Relaxed crystal structures

CuPd2VS4 (P-42m), relaxed in r2SCAN:
{"group": "P-42m", "cell": {"a": 5.614, "c": 5.475}, "sites": [["Cu", "1a", 0, 0, 0], ["Pd", "2f", 0.5, 0, 0.5], ["V", "1c", 0, 0, 0.5], ["S", "4n", 0.2226, 0.2226, 0.2593]]}

LuY2CuS4 (P4/mmm), relaxed in r2SCAN:
{"group": "P4/mmm", "cell": {"a": 5.42, "c": 5.422}, "sites": [["Cu", "1a", 0, 0, 0], ["Lu", "1c", 0.5, 0.5, 0], ["Y", "2e", 0, 0.5, 0.5], ["S", "2f", 0, 0.5, 0], ["S", "1b", 0, 0, 0.5], ["S", "1d", 0.5, 0.5, 0.5]]}

KCuZr2S4 (R-3m), relaxed in r2SCAN:
{"group": "R-3m", "cell": {"a": 3.665, "c": 40.372}, "sites": [["Cu", "3a", 0, 0, 0], ["K", "3b", 0, 0, 0.5], ["Zr", "6c", 0, 0, 0.0732], ["S", "6c", 0, 0, 0.3681], ["S", "6c", 0, 0, 0.2221]]}

KCuTi2S4 (R-3m), relaxed in r2SCAN:
{"group": "R-3m", "cell": {"a": 3.567, "c": 39.266}, "sites": [["Cu", "3a", 0, 0, 0], ["K", "3b", 0, 0, 0.5], ["Ti", "6c", 0, 0, 0.0731], ["S", "6c", 0, 0, 0.3699], ["S", "6c", 0, 0, 0.2247]]}

KCuTi2S4 (R-3m), no spin, relaxed in r2SCAN:
{"group": "R-3m", "cell": {"a": 3.527, "c": 39.51}, "sites": [["Cu", "3a", 0, 0, 0], ["K", "3b", 0, 0, 0.5], ["Ti", "6c", 0, 0, 0.073], ["S", "6c", 0, 0, 0.3698], ["S", "6c", 0, 0, 0.2246]]}

CuMg2ScS4 (P4/mmm), relaxed in r2SCAN:
{"group": "P4/mmm", "cell": {"a": 5.157, "c": 5.197}, "sites": [["Cu", "1a", 0, 0, 0], ["Sc", "1c", 0.5, 0.5, 0], ["Mg", "2e", 0, 0.5, 0.5], ["S", "2f", 0, 0.5, 0], ["S", "1b", 0, 0, 0.5], ["S", "1d", 0.5, 0.5, 0.5]]}

LiCuZr2S4 (C2/m), relaxed in r2SCAN:
{"group": "C2/m", "cell": {"a": 13.982, "b": 3.568, "c": 6.219, "beta": 117.79}, "sites": [["Cu", "2a", 0, 0, 0], ["Li", "2d", 0, 0.5, 0.5], ["Zr", "4i", 0.2464, 0, 0.2513], ["S", "4i", 0.1252, 0, 0.7836], ["S", "4i", 0.618, 0, 0.2831]]}

AgCuZr2S4 (C2/m), relaxed in r2SCAN:
{"group": "C2/m", "cell": {"a": 14.552, "b": 3.597, "c": 6.379, "beta": 119.58}, "sites": [["Cu", "2a", 0, 0, 0], ["Ag", "2d", 0, 0.5, 0.5], ["Zr", "4i", 0.2479, 0, 0.2661], ["S", "4i", 0.1364, 0, 0.7958], ["S", "4i", 0.6189, 0, 0.2678]]}

LiCuSc2S4 (C2/m), relaxed in r2SCAN:
{"group": "C2/m", "cell": {"a": 13.658, "b": 3.63, "c": 6.291, "beta": 117.66}, "sites": [["Cu", "2a", 0, 0, 0], ["Li", "2d", 0, 0.5, 0.5], ["Sc", "4i", 0.2481, 0, 0.2473], ["S", "4i", 0.1268, 0, 0.7936], ["S", "4i", 0.6242, 0, 0.2889]]}

LiCuZr2S4 (P2/m), relaxed in r2SCAN:
{"group": "P2/m", "cell": {"a": 6.181, "b": 3.579, "c": 6.19, "beta": 90.07}, "sites": [["Cu", "1a", 0, 0, 0], ["Li", "1e", 0.5, 0.5, 0], ["Zr", "1c", 0, 0, 0.5], ["Zr", "1h", 0.5, 0.5, 0.5], ["S", "2m", 0.6658, 0, 0.2437], ["S", "2n", 0.1652, 0.5, 0.2417]]}

LiCuZr2S4 (P2/m), relaxed in PBEsol:
{"group": "P2/m", "cell": {"a": 6.083, "b": 3.524, "c": 6.115, "beta": 90.11}, "sites": [["Cu", "1a", 0, 0, 0], ["Li", "1e", 0.5, 0.5, 0], ["Zr", "1c", 0, 0, 0.5], ["Zr", "1h", 0.5, 0.5, 0.5], ["S", "2m", 0.6655, 0, 0.2397], ["S", "2n", 0.1649, 0.5, 0.2372]]}

KY2CuS4 (Cmcm), relaxed in PBEsol:
{"group": "Cmcm", "cell": {"a": 3.9, "b": 13.323, "c": 13.516}, "sites": [["K", "4c", 0, 0.1088, 0.25], ["Y", "8f", 0, 0.3655, 0.0628], ["Cu", "4c", 0, 0.8376, 0.25], ["S", "4c", 0, 0.4317, 0.25], ["S", "8f", 0, 0.2638, 0.6123], ["S", "4a", 0, 0, 0]]}

LiCuSc2S4 (P2/m), relaxed in r2SCAN:
{"group": "P2/m", "cell": {"a": 6.289, "b": 3.629, "c": 6.051, "beta": 90.23}, "sites": [["Cu", "1a", 0, 0, 0], ["Li", "1e", 0.5, 0.5, 0], ["Sc", "1c", 0, 0, 0.5], ["Sc", "1h", 0.5, 0.5, 0.5], ["S", "2m", 0.6678, 0, 0.2537], ["S", "2n", 0.1637, 0.5, 0.2483]]}
